Hf4Si2AsPTe4 (I-42m)

Hf4Si2AsPTe4 was derived from Hf2SiAsTe2 (P-4m2; itself a constructed crystal) by replacing 50% of the As by P in an ordered pattern.

Structure relaxed by r2SCAN+D3(BJ) in our DFT code. Relaxed separately: the hybrid HSE06+D3(BJ) (our DFT code) and rVV10 (our DFT code).

Computing times, on virtual CPUs of a shared AMD EPYC server
Method | k-points | One run
r2SCAN+D3(BJ) (our DFT code) | 6×6×6 | 2.1 min on 1 CPU
rVV10 (our DFT code) | 6×6×6 | 90 s on 1 CPU
r2SCAN (GPAW) | 6×6×6 | not given
HSE12s (VASP) | 6×6×6 | not given
HSE06+D3(BJ) (our DFT code) | 6×6×6 | 62 s on 12 CPUs
One run is the wall time to compute the 12-atom cell from scratch, at fixed geometry with those k-points, plus any analysis of its bands, orbitals and charges, which differs between methods.

The formation energy's elemental references include orthorhombic P. HSE06+D3(BJ) (our DFT code): In tests on layered crystals, this functional made a layer's own lattice about 1% too small, and put the layers about 3% too close. HSE06+D3(BJ) tends to make a metal's bands too wide and its moments too large, so a GGA is often nearer to measurement. The density of states is a broadened average over interpolated bands, and can be 20% or more from the value at the Fermi level itself.

Formation energy (eV/atom): r2SCAN+D3(BJ) gives −0.886, HSE06+D3(BJ) gives −0.970, rVV10 gives −0.666
Volume per atom (Å³): r2SCAN+D3(BJ) gives 22.38, HSE06+D3(BJ) gives 20.80, rVV10 gives 23.42
Bulk modulus (GPa): HSE06+D3(BJ) gives 72, rVV10 gives 50
Density of states within 0.4 eV of E_F (states/eV per atom): r2SCAN+D3(BJ) gives 0.22, HSE06+D3(BJ) gives 0.20, rVV10 gives 0.25

It has no band gap in r2SCAN+D3(BJ), and the states at the Fermi level are mainly Hf d. It has none in HSE12s or HSE06+D3(BJ) either. VdW-DF2 in the program VASP disagrees on the volume per atom, giving 25.67 Å³.

At 0 K, r2SCAN+D3(BJ) finds no imaginary vibration at the zone centre.

The crystal is tetragonal (I-42m). Its primitive cell in POSCAR format:
Hf4Si2AsPTe4
1.0
-3.6699 3.6699 0
-3.6699 -3.6699 0
3.6699 0 9.9709
Si P As Te Hf
2 1 1 4 4
Direct
0 0 0
0.5 0.5 0
0 0.5 0
0.5 0 0
0.5756 0.0756 0.6573
0.0817 0.5817 0.6573
0.9183 0.9244 0.3427
0.4244 0.4183 0.3427
0.3457 0.8457 0.2024
0.8567 0.3567 0.2024
0.1433 0.1543 0.7976
0.6543 0.6433 0.7976